Relaxed crystal structures

Ni2GeSi (P21/m), relaxed in r2SCAN+rVV10:
{"group": "P2_1/m", "cell": {"a": 5.2, "b": 3.374, "c": 5.697, "beta": 90.1}, "sites": [["Ni", "2e", 0.0016, 0.25, 0.2988], ["Ni", "2e", 0.5116, 0.25, 0.1804], ["Ge", "2e", 0.6869, 0.25, 0.5882], ["Si", "2e", 0.1826, 0.25, 0.9209]]}

YPt2Ge (Pnma), relaxed in r2SCAN+rVV10:
{"group": "Pnma", "cell": {"a": 7.343, "b": 7.032, "c": 5.591}, "sites": [["Y", "4c", 0.0271, 0.25, 0.1418], ["Pt", "8d", 0.1869, 0.0508, 0.5831], ["Ge", "4c", 0.382, 0.25, 0.8595]]}

Y2GeAs (Cmcm), relaxed in r2SCAN+rVV10:
{"group": "Cmcm", "cell": {"a": 4.202, "b": 22.435, "c": 4.018}, "sites": [["Y", "4c", 0, 0.0641, 0.25], ["Y", "4c", 0, 0.3151, 0.25], ["Ge", "4c", 0, 0.4574, 0.25], ["As", "4c", 0, 0.1878, 0.25]]}

ScZn2Ge (P4/mmm), relaxed in r2SCAN+rVV10:
{"group": "P4/mmm", "cell": {"a": 3.93, "c": 4.18}, "sites": [["Sc", "1a", 0, 0, 0], ["Zn", "2e", 0, 0.5, 0.5], ["Ge", "1c", 0.5, 0.5, 0]]}

HfTi2Ge (Cmcm), relaxed in r2SCAN+rVV10:
{"group": "Cmcm", "cell": {"a": 3.821, "b": 19.288, "c": 3.801}, "sites": [["Hf", "4c", 0, 0.1967, 0.25], ["Ti", "4c", 0, 0.5571, 0.25], ["Ti", "4c", 0, 0.9408, 0.25], ["Ge", "4c", 0, 0.3397, 0.25]]}

HfTi2Ge (P42/n), no spin, relaxed in r2SCAN+rVV10:
{"group": "P4_2/n", "origin": 2, "cell": {"a": 10.399, "c": 5.27}, "sites": [["Ti", "8g", 0.1693, 0.6456, 0.7122], ["Hf", "8g", 0.1034, 0.278, 0.5276], ["Ti", "8g", 0.0674, 0.5324, 0.2513], ["Ge", "8g", 0.0374, 0.2943, 0.0351]]}

Ti3Ge (Cmcm), no spin, relaxed in r2SCAN+rVV10:
{"group": "Cmcm", "cell": {"a": 3.76, "b": 18.69, "c": 3.742}, "sites": [["Ti", "4c", 0, 0.1954, 0.25], ["Ti", "4c", 0, 0.5566, 0.25], ["Ti", "4c", 0, 0.9397, 0.25], ["Ge", "4c", 0, 0.3349, 0.25]]}

Ti3Ge (P42/n), no spin, relaxed in r2SCAN+rVV10:
{"group": "P4_2/n", "origin": 2, "cell": {"a": 10.195, "c": 5.101}, "sites": [["Ti", "8g", 0.1689, 0.6445, 0.7189], ["Ti", "8g", 0.1059, 0.2785, 0.5315], ["Ti", "8g", 0.0675, 0.5333, 0.2494], ["Ge", "8g", 0.0458, 0.2918, 0.0364]]}

Ru2TaGe (I4/mmm), relaxed in r2SCAN+rVV10:
{"group": "I4/mmm", "cell": {"a": 4.432, "c": 5.953}, "sites": [["Ru", "4d", 0, 0.5, 0.25], ["Ta", "2a", 0, 0, 0], ["Ge", "2b", 0, 0, 0.5]]}
